Relaxed surfaces of Pr5CsIr3Ru9Si10Sb2 (Pmm2)

Miller indices refer to the conventional cell with roughly a = 4.2 Å, b = 4.2 Å, c = 33.0 Å. A slab's termination, or an adsorbate's site, needn't be the most stable one. Unless it was free, the lattice is the bulk crystal's, which may come from another functional.

A (001) slab (2 Cs, 6 Ir, 10 Pr, 18 Ru, 4 Sb and 20 Si atoms), relaxed in r2SCAN with the first 46 atoms held:
60
Lattice="5.926 0 0 0.0028 5.926 0 0 0 49.2281" pbc="T T F"
Si 2.963 0 13.301
Si 0.001 2.963 13.301
Pr 0 0 14.636
Pr 2.964 2.963 14.636
Si 2.963 0 15.984
Si 0.001 2.963 15.984
Ir 4.445 1.481 17.148
Ir 1.484 4.444 17.148
Ru 1.482 1.481 17.151
Ru 4.447 4.444 17.151
Si 0 0 18.303
Si 2.964 2.963 18.303
Pr 2.963 0 19.677
Pr 0.001 2.963 19.677
Si 0 0 21.013
Si 2.964 2.963 21.013
Ru 1.482 1.481 22.123
Ru 4.445 1.481 22.124
Ru 1.484 4.444 22.124
Ru 4.447 4.444 22.123
Si 2.963 0 23.239
Si 0.001 2.963 23.239
Pr 0 0 24.584
Pr 2.964 2.963 24.584
Si 2.963 0 25.927
Si 0.001 2.963 25.927
Ru 1.482 1.481 27.093
Ir 4.445 1.481 27.094
Ir 1.484 4.444 27.094
Ru 4.447 4.444 27.093
Si 0 0 28.256
Si 2.964 2.963 28.256
Pr 2.963 0 29.576
Pr 0.001 2.963 29.576
Si 0 0 30.921
Si 2.964 2.963 30.921
Ir 1.482 1.481 32.079
Ru 4.445 1.481 32.078
Ru 1.484 4.444 32.078
Ir 4.447 4.444 32.079
Si 2.963 0 33.248
Si 0.001 2.963 33.248
Pr 0 0 34.594
Pr 2.964 2.963 34.594
Si 2.963 0 35.93
Si 0.001 2.963 35.93
Cs 0.001 2.963 8.498
Sb 0 0 10.686
Sb 2.964 2.963 10.686
Ru 1.487 1.476 12.214
Ru 4.44 1.476 12.216
Ru 1.489 4.45 12.216
Ru 4.441 4.45 12.214
Ru 1.477 1.487 37.015
Ru 4.45 1.486 37.016
Ru 1.479 4.439 37.016
Ru 4.452 4.439 37.015
Sb 0 0 38.546
Sb 2.964 2.963 38.546
Cs 2.963 0 40.734

A (115) slab (4 Cs, 12 Ir, 20 Pr, 36 Ru, 8 Sb and 40 Si atoms), relaxed in r2SCAN with the first 50 atoms held:
120
Lattice="5.926 0 0 -2.9561 36.0345 0 0 0 27.6172" pbc="T T F"
Ru 1.477 7.044 11.833
Ru 4.44 7.042 11.831
Ir -1.484 21.311 11.766
Ru 1.479 21.315 11.768
Si 2.962 25.444 12.005
Cs -0.004 11.318 12.135
Pr -0.003 18.412 12.084
Pr -0.006 4.226 12.187
Si 0 33.265 12.282
Ru 1.478 15.598 12.44
Ru 4.441 15.593 12.438
Ru 1.475 1.323 12.503
Ir 4.438 1.324 12.503
Si 2.96 19.641 12.638
Si 2.957 5.444 12.736
Pr 2.963 34.467 12.824
Si -0.001 27.473 12.92
Sb 2.959 13.601 13.165
Ru -1.482 31.596 13.154
Ir 1.481 31.597 13.155
Si 0 35.694 13.378
Pr 2.962 28.699 13.473
Si -0.003 21.756 13.592
Sb -0.006 7.82 13.808
Ru -1.484 25.848 13.812
Ru 1.479 25.847 13.812
Si -0.001 29.923 14.025
Si -0.004 15.977 14.236
Pr 2.96 23.007 14.157
Si -0.007 1.78 14.334
Ru 1.475 5.824 14.532
Ru 4.438 5.826 14.534
Ru -1.485 20.097 14.469
Ir 1.478 20.093 14.467
Si -0.003 24.226 14.706
Cs 2.957 10.1 14.836
Pr 2.959 17.194 14.785
Pr 2.956 3.008 14.888
Si 2.962 32.047 14.983
Ru 1.477 14.375 15.139
Ru 4.44 14.38 15.141
Ir 1.474 0.106 15.204
Ru 4.437 0.105 15.204
Si -0.004 18.423 15.339
Si -0.007 4.225 15.437
Pr -0.001 33.249 15.525
Si 2.96 26.255 15.621
Sb -0.006 12.383 15.866
Ir -1.484 30.378 15.856
Ru 1.479 30.377 15.855
Sb 0.001 9.668 8.078
Si -0.032 24.217 8.372
Cs 2.962 12.448 8.756
Pr 2.958 25.384 8.841
Si -0.008 18.469 9.018
Si -0.03 4.162 9.054
Ru 1.691 8.125 9.2
Ru 4.234 8.131 9.2
Ru -1.509 22.598 9.193
Ir 1.465 22.635 9.214
Pr 2.945 19.752 9.312
Pr 2.96 5.344 9.411
Si -0.002 26.427 9.407
Si 2.925 34.496 9.696
Ru 1.607 16.978 9.789
Ru 4.312 16.976 9.79
Ir 1.452 2.599 9.943
Ru 4.435 2.57 9.926
Si -0.004 20.898 9.907
Si -0.002 6.613 10.025
Pr -0.018 35.716 10.035
Sb -0.003 14.984 10.369
Si 2.955 28.786 10.43
Ir -1.513 32.924 10.566
Ru 1.48 32.889 10.552
Si -0.007 0.876 10.653
Pr -0.02 29.996 10.68
Si 2.963 22.997 10.954
Ru -1.484 27.108 11.067
Ru 1.482 27.104 11.066
Sb 2.961 9.103 11.22
Si 2.961 31.177 11.282
Pr -0.01 24.166 11.511
Si 2.961 3.009 11.668
Si 2.959 17.276 11.666
Si 2.963 34.432 16.008
Pr -0.011 27.5 16.159
Si 2.957 20.546 16.315
Ru -1.487 24.627 16.498
Ru 1.481 24.628 16.498
Sb 2.954 6.441 16.608
Si 2.962 28.675 16.663
Si 2.958 14.838 16.945
Ir -1.516 18.831 17.044
Si 2.957 0.476 17.066
Ru 1.472 18.865 17.06
Pr -0.016 21.816 17.127
Ru 1.386 4.444 17.251
Ru 4.525 4.445 17.25
Si 2.954 23.012 17.418
Pr -0.006 16.1 17.571
Pr -0.02 1.687 17.656
Si -0.004 30.776 17.72
Ru 1.283 13.37 17.847
Ru 4.635 13.375 17.849
Ru -1.5 34.799 17.775
Ir 1.466 34.763 17.759
Si 2.928 17.271 17.922
Si 2.953 2.905 17.985
Cs -0.004 9.025 18.261
Si -0.003 25.11 18.303
Pr 2.949 31.955 18.317
Ir 1.477 29.048 18.414
Ru -1.511 29.075 18.428
Si -0.037 33.212 18.652
Pr 2.957 26.112 18.946
Sb 2.961 11.837 18.983
Ru -1.486 23.527 19.118
Ru 1.477 23.533 19.123
Si -0.03 27.486 19.285

A (112) slab (4 Cs, 12 Ir, 20 Pr, 36 Ru, 8 Sb and 40 Si atoms), relaxed in r2SCAN with the first 51 atoms held:
120
Lattice="5.926 0 0 0.0028 33.3784 0 0 0 29.9196" pbc="T T F"
Si 5.923 27.732 12.475
Sb 2.959 12.124 12.67
Si 2.96 29.923 12.87
Ir 1.477 5.506 12.982
Ru 4.44 5.505 12.982
Cs 5.922 14.586 13.115
Pr 5.923 31.246 13.109
Ir 1.478 23.665 13.247
Ru 4.441 23.668 13.248
Si 2.96 32.567 13.348
Sb 2.959 17.051 13.559
Si 5.92 1.481 13.761
Ru 1.477 10.367 13.859
Ru 4.44 10.364 13.858
Pr 2.957 2.78 13.995
Si 5.922 19.616 14.022
Ru 1.478 28.562 14.13
Ru 4.441 28.561 14.13
Si 5.92 4.104 14.234
Pr 2.959 20.93 14.259
Si 5.922 22.256 14.498
Si 2.957 6.393 14.647
Pr 5.92 7.718 14.886
Si 2.959 24.539 14.91
Ir 1.475 0.075 15.013
Ru 4.438 0.074 15.013
Si 2.957 9.033 15.124
Pr 5.922 25.89 15.154
Ru 1.477 18.281 15.286
Ru 4.44 18.286 15.287
Si 2.959 27.206 15.391
Sb 5.92 11.598 15.586
Si 5.922 29.397 15.786
Ru 1.475 4.979 15.898
Ir 4.438 4.98 15.898
Cs 2.957 14.06 16.03
Pr 2.959 30.72 16.025
Ru 1.477 23.142 16.163
Ir 4.44 23.139 16.163
Si 5.922 32.041 16.263
Sb 5.92 16.525 16.475
Si 2.956 0.955 16.677
Ru 1.475 9.838 16.774
Ru 4.438 9.841 16.775
Pr 5.919 2.254 16.911
Si 2.957 19.09 16.938
Ru 1.477 28.035 17.046
Ru 4.44 28.036 17.046
Si 2.956 3.578 17.15
Pr 5.92 20.404 17.175
Si 2.957 21.73 17.414
Si 5.913 20.718 8.365
Pr 2.947 22.008 8.559
Si 0.013 23.155 8.895
Ir 1.486 1.105 9.411
Ru 4.415 1.111 9.379
Si 2.948 25.714 9.354
Pr 0.007 26.921 9.426
Sb 0.005 11.941 9.496
Ru 1.614 19.439 9.465
Ru 4.289 19.441 9.466
Cs 2.96 14.835 9.553
Si 2.964 28.038 9.728
Si 5.923 30.561 10.123
Pr 2.948 31.876 10.155
Ru 1.478 24.191 10.344
Ir 4.438 24.19 10.343
Si 5.9 33.061 10.449
Sb 5.916 17.637 10.498
Si 2.969 2.049 10.932
Pr 5.921 3.238 10.961
Ru 1.673 10.713 10.971
Ru 4.26 10.722 10.976
Si 2.951 20.218 11.205
Ru 1.48 29.112 11.171
Ru 4.442 29.113 11.168
Pr 5.913 21.368 11.409
Si 2.97 4.477 11.455
Si 2.96 22.77 11.62
Si 5.908 6.975 11.942
Pr 2.97 8.159 11.941
Si 5.922 25.093 12.017
Ru 1.468 0.583 12.137
Ir 4.442 0.586 12.14
Si 0.001 9.524 12.201
Ru 1.468 18.781 12.332
Ru 4.443 18.785 12.332
Pr 2.963 26.395 12.371
Si 5.919 5.874 17.525
Pr 2.958 7.221 17.788
Si 5.894 24.074 17.812
Si 5.917 8.395 17.924
Ru 1.477 32.917 17.949
Ir 4.439 32.914 17.952
Ru 1.293 17.893 18.187
Ru 4.626 17.896 18.186
Pr 2.947 25.336 18.311
Si 5.919 26.655 18.279
Sb 2.955 10.93 18.646
Si 2.96 28.897 18.7
Ir 1.466 4.461 18.757
Ru 4.438 4.46 18.761
Ir 1.449 22.675 18.884
Ru 4.44 22.672 18.916
Pr 5.926 30.062 19.01
Si 2.942 31.44 19.013
Si 0.004 0.549 19.479
Cs 5.921 13.751 19.583
Sb 2.961 16.63 19.623
Ru 1.339 9.133 19.676
Ru 4.572 9.137 19.676
Ru 1.468 27.536 19.835
Ru 4.448 27.538 19.837
Pr 2.955 1.786 19.939
Si 0.005 2.993 19.968
Si 2.934 5.336 20.438
Pr 5.908 6.497 20.762
Si 2.954 7.863 20.784
Ru 1.46 3.904 21.519
Ir 4.435 3.907 21.49

A (114) slab (4 Cs, 12 Ir, 20 Pr, 36 Ru, 8 Sb and 40 Si atoms), relaxed in r2SCAN with the first 50 atoms held:
120
Lattice="5.926 0 0 0.0055 34.9209 0 0 0 29.0238" pbc="T T F"
Sb 2.959 10.08 12.27
Si 5.92 1.911 12.472
Pr 5.923 19.502 12.52
Ir 1.481 32.73 12.567
Ru 4.444 32.729 12.567
Si 5.925 28.601 12.652
Si 2.96 20.77 12.977
Ru 1.477 8.149 13.148
Ru 4.44 8.146 13.147
Cs 5.922 12.433 13.119
Ru 1.478 16.724 13.092
Ru 4.441 16.719 13.09
Pr 2.962 29.866 13.109
Si 2.957 4.1 13.262
Si 5.925 31.129 13.565
Pr 5.92 5.366 13.719
Ru 1.479 27.048 13.667
Ru 4.442 27.049 13.667
Si 5.923 22.952 13.764
Sb 2.959 14.789 13.969
Si 2.957 6.623 14.172
Pr 2.96 24.244 14.23
Ru 1.475 2.497 14.259
Ir 4.438 2.498 14.259
Si 2.962 33.32 14.355
Si 5.923 25.501 14.684
Ir 1.478 21.362 14.766
Ru 4.441 21.366 14.767
Pr 5.925 34.561 14.803
Si 5.922 17.241 14.853
Sb 5.92 9.075 15.057
Si 2.956 0.906 15.26
Pr 2.959 18.497 15.307
Si 2.96 27.595 15.44
Ru 1.479 31.723 15.354
Ir 4.442 31.724 15.354
Si 5.922 19.764 15.764
Ru 1.475 7.141 15.934
Ru 4.438 7.143 15.935
Cs 2.957 11.428 15.906
Ru 1.477 15.713 15.877
Ru 4.44 15.718 15.879
Pr 5.923 28.86 15.896
Si 5.919 3.094 16.049
Si 2.96 30.123 16.352
Pr 2.956 4.361 16.506
Ru 1.478 26.043 16.455
Ru 4.441 26.043 16.454
Si 2.959 21.946 16.551
Sb 5.92 13.784 16.756
Si 5.895 24.975 8.375
Pr 2.961 26.185 8.753
Sb 5.924 10.386 9.116
Si 5.923 27.263 9.218
Ru 4.418 23.426 9.319
Ir 1.468 23.463 9.336
Si 5.919 19.296 9.463
Cs 2.964 13.254 9.639
Pr 2.945 20.609 9.655
Ru 1.45 33.646 9.914
Ir 4.449 33.64 9.947
Si 2.959 29.691 10.053
Si 5.924 21.787 10.159
Ru 1.612 17.873 10.342
Ru 4.308 17.873 10.343
Pr 5.913 30.977 10.281
Ru 1.672 8.941 10.37
Ru 4.247 8.945 10.37
Si 5.892 5.047 10.592
Ru 1.474 28.08 10.829
Ru 4.447 28.078 10.831
Si 2.938 32.084 10.775
Pr 2.958 6.247 10.855
Si 2.963 23.964 11.041
Sb 5.923 15.935 11.078
Si 5.923 7.553 11.383
Pr 5.918 25.186 11.509
Ru 4.439 3.527 11.58
Ir 1.447 3.559 11.593
Si 0.009 34.343 11.594
Pr 2.942 0.644 11.749
Si 2.959 26.526 11.884
Ru 1.475 22.346 11.987
Ir 4.45 22.343 11.985
Si 2.959 18.334 12.191
Si 5.917 5.53 16.834
Ir 1.481 1.517 17.04
Ru 4.427 1.52 17.039
Si 5.922 32.302 17.143
Pr 5.909 23.274 17.278
Ru 1.471 20.337 17.447
Ir 4.412 20.301 17.434
Si 2.955 24.489 17.466
Pr 2.944 33.608 17.525
Si 2.958 16.313 17.643
Sb 2.955 7.93 17.949
Si 5.918 34.827 17.995
Pr 5.92 17.619 18.169
Si 5.925 26.638 18.226
Ir 1.48 30.698 18.157
Ru 4.44 30.702 18.154
Si 2.927 18.816 18.43
Ru 1.333 5.996 18.685
Ru 4.572 5.993 18.685
Ru 1.283 14.92 18.656
Ru 4.633 14.923 18.656
Pr 2.963 27.715 18.747
Si 2.949 2.084 18.87
Si 5.904 29.072 18.953
Ru 1.488 25.122 19.143
Ru 4.43 25.122 19.14
Pr 5.898 3.239 19.37
Cs 5.921 10.609 19.381
Si 2.946 4.571 19.555
Ru 1.448 0.441 19.711
Ir 4.409 0.402 19.693
Si 2.971 31.518 19.803
Sb 2.959 13.479 19.909
Pr 5.909 32.605 20.288
Si 2.92 33.783 20.618

A (114) slab (4 Cs, 12 Ir, 20 Pr, 36 Ru, 8 Sb and 40 Si atoms), relaxed in r2SCAN with the first 50 atoms held:
120
Lattice="5.926 0 0 0.0055 34.9209 0 0 0 29.1208" pbc="T T F"
Sb 5.92 9.075 12.367
Si 2.956 0.906 12.569
Pr 2.959 18.497 12.617
Si 2.96 27.595 12.749
Ru 1.479 31.723 12.664
Ir 4.442 31.724 12.664
Si 5.922 19.764 13.074
Ru 1.475 7.141 13.244
Ru 4.438 7.143 13.245
Cs 2.957 11.428 13.216
Ru 1.477 15.713 13.187
Ru 4.44 15.718 13.189
Pr 5.923 28.86 13.206
Si 5.919 3.094 13.359
Si 2.96 30.123 13.662
Pr 2.956 4.361 13.816
Ru 1.478 26.043 13.765
Ru 4.441 26.043 13.764
Si 2.959 21.946 13.861
Sb 5.92 13.784 14.066
Si 5.919 5.617 14.269
Pr 5.922 23.238 14.327
Ir 1.474 1.492 14.356
Ru 4.437 1.491 14.356
Si 5.923 32.314 14.452
Si 2.959 24.496 14.781
Ru 1.477 20.36 14.864
Ir 4.44 20.357 14.863
Pr 2.96 33.555 14.9
Si 2.957 16.235 14.951
Sb 2.956 8.069 15.154
Pr 5.92 17.491 15.404
Si 5.923 34.821 15.357
Si 5.922 26.59 15.537
Ir 1.478 30.719 15.451
Ru 4.441 30.718 15.451
Si 2.957 18.759 15.861
Ru 1.474 6.138 16.032
Ru 4.437 6.135 16.031
Cs 5.919 10.422 16.003
Ru 1.475 14.713 15.976
Ru 4.438 14.708 15.974
Pr 2.959 27.855 15.993
Si 2.955 2.089 16.146
Si 5.922 29.117 16.449
Pr 5.918 3.355 16.603
Si 5.92 20.941 16.648
Ru 1.477 25.037 16.551
Ru 4.44 25.038 16.552
Sb 2.956 12.778 16.853
Ru 1.48 27.992 8.312
Ru 4.432 27.987 8.31
Si 2.926 24.006 8.445
Pr 5.916 25.415 8.673
Sb 2.96 9.379 9.215
Si 2.956 26.455 9.22
Ru 1.441 22.49 9.421
Ir 4.441 22.529 9.436
Si 2.96 18.336 9.55
Cs 5.923 12.249 9.729
Pr 5.91 19.627 9.764
Si 5.918 28.607 9.974
Ir 1.49 32.641 10.045
Ru 4.424 32.657 10.014
Si 2.959 20.854 10.246
Pr 2.951 29.891 10.217
Ru 1.352 16.905 10.436
Ru 4.569 16.899 10.436
Ru 1.284 7.938 10.468
Ru 4.635 7.934 10.466
Si 2.929 4.042 10.688
Si 5.902 31.099 10.879
Pr 5.92 5.239 10.951
Ru 1.477 27.055 10.99
Ru 4.438 27.055 10.989
Sb 2.958 14.955 11.166
Si 5.924 23.002 11.163
Si 2.959 6.546 11.48
Pr 2.951 24.233 11.562
Ru 1.476 2.523 11.679
Ir 4.407 2.555 11.692
Si 2.974 33.337 11.685
Pr 5.912 34.554 11.831
Si 5.92 25.508 11.998
Ir 1.483 21.353 12.084
Ru 4.439 21.353 12.085
Si 5.922 17.334 12.287
Si 2.953 4.523 16.93
Ru 1.46 0.518 17.136
Ir 4.445 0.515 17.138
Pr 2.942 22.203 17.185
Si 2.957 31.314 17.233
Si 5.916 23.431 17.357
Ir 1.451 19.306 17.536
Ru 4.43 19.341 17.549
Pr 5.907 32.601 17.624
Si 5.92 15.307 17.74
Sb 5.916 6.925 18.045
Si 2.954 33.83 18.09
Si 2.963 25.816 18.209
Pr 2.957 16.615 18.261
Ru 1.477 29.723 18.258
Ir 4.441 29.721 18.259
Si 5.89 17.818 18.528
Pr 5.929 26.889 18.696
Ru 1.607 4.986 18.779
Ru 4.295 4.991 18.781
Ru 1.671 13.921 18.754
Ru 4.245 13.916 18.753
Si 5.909 1.081 18.97
Si 2.945 28.047 19.013
Pr 2.935 2.235 19.469
Cs 2.956 9.607 19.484
Si 5.907 3.567 19.653
Ir 1.448 34.319 19.79
Ru 4.417 34.356 19.807
Si 0.009 30.521 19.897
Sb 5.922 12.473 20.004
Pr 2.947 31.61 20.385
Si 5.883 32.791 20.735

A (115) slab (4 Cs, 12 Ir, 20 Pr, 36 Ru, 8 Sb and 40 Si atoms), relaxed in r2SCAN with the first 48 atoms held:
120
Lattice="5.926 0 0 -2.9561 36.0345 0 0 0 27.0883" pbc="T T F"
Pr 0.004 29.098 11.574
Si 2.966 22.068 11.654
Si 2.963 7.871 11.752
Ir -1.478 26.184 11.885
Ru 1.485 26.187 11.887
Ru 1.482 11.917 11.951
Ru 4.445 11.914 11.95
Si 2.967 30.317 12.124
Pr 0.003 23.285 12.203
Pr 0 9.099 12.305
Cs 0.001 16.191 12.254
Si 2.962 2.103 12.401
Ru 1.481 6.196 12.621
Ir 4.444 6.197 12.622
Ru -1.479 20.466 12.557
Ru 1.484 20.471 12.559
Si 2.966 24.514 12.757
Pr -0.001 3.306 12.943
Si 2.963 10.316 12.855
Si 0.004 32.346 13.039
Ru 1.479 0.434 13.273
Ir 4.442 0.435 13.274
Sb 2.964 18.474 13.283
Si 2.962 4.532 13.496
Pr 2.967 33.572 13.592
Si 0.003 26.628 13.711
Sb 0 12.692 13.926
Ru -1.478 30.72 13.931
Ru 1.485 30.72 13.931
Si 0.004 34.796 14.144
Pr 2.966 27.88 14.275
Si 0.001 20.85 14.355
Si -0.001 6.653 14.453
Ru -1.479 24.969 14.588
Ir 1.484 24.966 14.586
Ru 1.481 10.696 14.651
Ru 4.444 10.699 14.652
Si 0.003 29.099 14.825
Pr 2.964 22.067 14.904
Pr 2.962 7.88 15.006
Cs 2.963 14.973 14.955
Si -0.003 0.885 15.102
Ir 1.479 4.979 15.323
Ru 4.442 4.978 15.322
Ru 1.482 19.248 15.258
Ru -1.481 19.253 15.26
Si 0.001 23.295 15.458
Si -0.001 9.098 15.556
Sb 0.005 14.539 8.194
Pr 2.953 35.897 8.399
Si -0.027 29.1 8.454
Ru 1.389 33.17 8.649
Ru -1.38 33.182 8.655
Si 2.971 1.055 8.814
Pr 2.961 30.488 8.774
Cs 2.968 17.324 8.875
Si 0.002 23.4 9.106
Si -0.027 9.034 9.166
Ru 1.694 12.996 9.316
Ru 4.24 13 9.315
Ru -1.512 27.523 9.316
Ir 1.488 27.558 9.333
Pr 2.953 24.62 9.434
Pr 2.963 10.216 9.535
Si 0.003 31.451 9.463
Ru -1.566 21.86 9.84
Ru 1.572 21.857 9.841
Si -0.025 3.35 9.889
Ru 4.448 7.433 10.03
Ir 1.448 7.462 10.045
Si 0.004 25.827 10.019
Si 0.003 11.487 10.144
Pr 2.944 4.598 10.152
Si 2.964 33.553 10.324
Ir 1.486 1.658 10.536
Ru 4.432 1.652 10.538
Sb 0.002 19.862 10.481
Si -0.003 5.737 10.775
Pr -0.006 34.704 10.835
Si 2.971 27.897 11.092
Ru -1.487 31.93 11.238
Ru 1.496 31.93 11.238
Sb 2.966 13.973 11.334
Si 2.969 36.014 11.459
Pr 2.954 2.117 15.635
Si 2.967 31.121 15.784
Sb 0 17.191 15.871
Ir -1.482 35.277 15.931
Ru 1.489 35.279 15.933
Si -0.001 3.281 16.119
Si 2.96 25.387 16.444
Pr 0.009 32.426 16.424
Ru -1.504 29.406 16.642
Ru 1.509 29.411 16.643
Sb 2.96 11.326 16.723
Si 2.983 33.586 16.803
Si 2.964 19.669 17.068
Pr -0.017 26.558 17.052
Si 2.958 5.367 17.187
Ir -1.514 23.673 17.167
Ru 1.48 23.708 17.185
Ru 1.382 9.341 17.377
Ru 4.543 9.342 17.377
Si 2.958 27.75 17.356
Pr -0.001 20.934 17.685
Pr -0.015 6.583 17.751
Si -0.017 35.789 17.763
Ir 4.439 3.632 17.875
Ru 1.443 3.667 17.894
Ru -1.272 18.159 17.893
Ru 1.275 18.155 17.892
Si 2.932 22.106 18.046
Si 2.959 7.809 18.107
Si 0.002 29.87 18.271
Pr -0.008 0.74 18.398
Cs 0.002 13.836 18.354
Ru -1.467 34.144 18.505
Ir 1.48 34.169 18.481
Si 2.925 2.076 18.744
Sb 2.966 16.618 19.015

A (113) slab (4 Cs, 12 Ir, 20 Pr, 36 Ru, 8 Sb and 40 Si atoms), relaxed in r2SCAN with the first 53 atoms held:
120
Lattice="5.926 0 0 -2.9589 34.0296 0 0 0 29.9888" pbc="T T F"
Pr 2.959 7.313 12.445
Si 2.96 19.24 12.603
Pr 2.962 30.906 12.691
Si -0.004 8.602 12.794
Pr -0.003 20.529 12.952
Si -0.001 32.202 13.041
Ir 1.477 4.498 13.218
Ru 4.44 4.497 13.218
Si 2.96 21.83 13.304
Sb 2.959 11.118 13.475
Ru -1.484 28.144 13.478
Ru 1.479 28.144 13.478
Si -0.006 0.421 13.65
Ru -1.485 17.802 13.749
Ru 1.478 17.807 13.75
Si -0.003 24.069 13.91
Pr 2.957 1.695 13.995
Cs -0.004 13.533 14.129
Si -0.006 2.993 14.346
Pr 2.96 25.395 14.269
Ru 1.477 9.265 14.509
Ru 4.44 9.263 14.508
Si -0.003 26.685 14.618
Sb 2.959 15.951 14.783
Ir -1.484 32.942 14.777
Ru 1.479 32.941 14.776
Si 2.957 5.239 14.954
Ru -1.485 22.57 15.039
Ir 1.478 22.567 15.038
Si 2.96 28.834 15.2
Pr -0.006 6.539 15.305
Si -0.004 18.466 15.464
Pr -0.003 30.132 15.551
Si 2.957 7.828 15.654
Pr 2.959 19.755 15.812
Si 2.96 31.428 15.902
Ru 1.475 3.723 16.078
Ir 4.438 3.724 16.079
Si -0.004 21.056 16.164
Sb -0.006 10.344 16.335
Ru -1.485 27.37 16.338
Ru 1.478 27.371 16.338
Si -0.003 33.677 16.51
Ru 1.477 17.028 16.609
Ru 4.44 17.033 16.611
Si 2.959 23.295 16.77
Pr -0.007 0.921 16.855
Cs 2.957 12.759 16.989
Pr -0.004 24.621 17.129
Si 2.956 2.219 17.206
Ru 1.475 8.489 17.368
Ru 4.438 8.491 17.369
Si 2.959 25.911 17.478
Si -0.031 25.636 8.373
Pr 2.96 26.87 8.649
Si -0.003 27.993 9.017
Ir 1.481 0.422 9.286
Ru 4.417 0.426 9.253
Ru -1.51 24.172 9.443
Ir 1.469 24.21 9.456
Si 2.959 30.488 9.651
Pr -0.014 31.808 9.783
Si -0.007 20.083 9.895
Pr 2.946 21.371 10.015
Si 2.938 32.938 10.201
Sb 0 11.241 10.289
Si -0.002 22.607 10.413
Cs 2.963 14.105 10.591
Ru -1.482 28.937 10.554
Ru 1.476 28.939 10.552
Si 2.969 1.232 10.88
Ru -1.584 18.689 10.853
Ru 1.579 18.69 10.852
Pr -0.006 2.416 11.016
Si 2.962 24.853 11.115
Pr -0.008 26.116 11.478
Si 2.969 3.608 11.61
Ru 1.663 9.888 11.654
Ru 4.261 9.894 11.656
Si 2.959 27.482 11.742
Sb -0.002 16.838 11.814
Ru -1.49 33.696 11.955
Ir 1.482 33.699 11.958
Ir -1.473 23.317 12.187
Ru 1.473 23.319 12.19
Si -0.022 6.052 12.311
Si -0.004 29.621 12.308
Sb -0.006 15.097 17.541
Ru -1.487 32.157 17.655
Ir 1.48 32.155 17.658
Si -0.007 4.475 17.777
Ir -1.519 21.714 17.782
Ru 1.471 21.757 17.796
Si 0 28.118 18.05
Pr 2.957 5.791 18.152
Si 2.957 17.744 18.326
Si -0.009 6.952 18.389
Pr 2.965 29.211 18.501
Si -0.019 30.595 18.582
Pr -0.007 19.09 18.733
Ir 1.466 2.962 18.884
Ru 4.439 2.959 18.887
Si 2.924 20.312 18.899
Ru -1.46 26.643 19.068
Ru 1.458 26.645 19.07
Sb 2.955 9.419 19.325
Si 2.972 33.034 19.267
Ru -1.277 16.38 19.382
Ru 1.266 16.376 19.382
Pr 2.956 0.194 19.829
Si 0.006 1.395 19.965
Ru 1.339 7.541 20.196
Ru 4.571 7.544 20.196
Cs -0.006 12.172 20.505
Si 2.935 3.691 20.632
Sb 2.958 15.03 20.727
Pr -0.018 4.82 21.056
Si 2.953 6.178 21.188
Ru 1.463 2.171 21.587
Ir 4.436 2.178 21.559
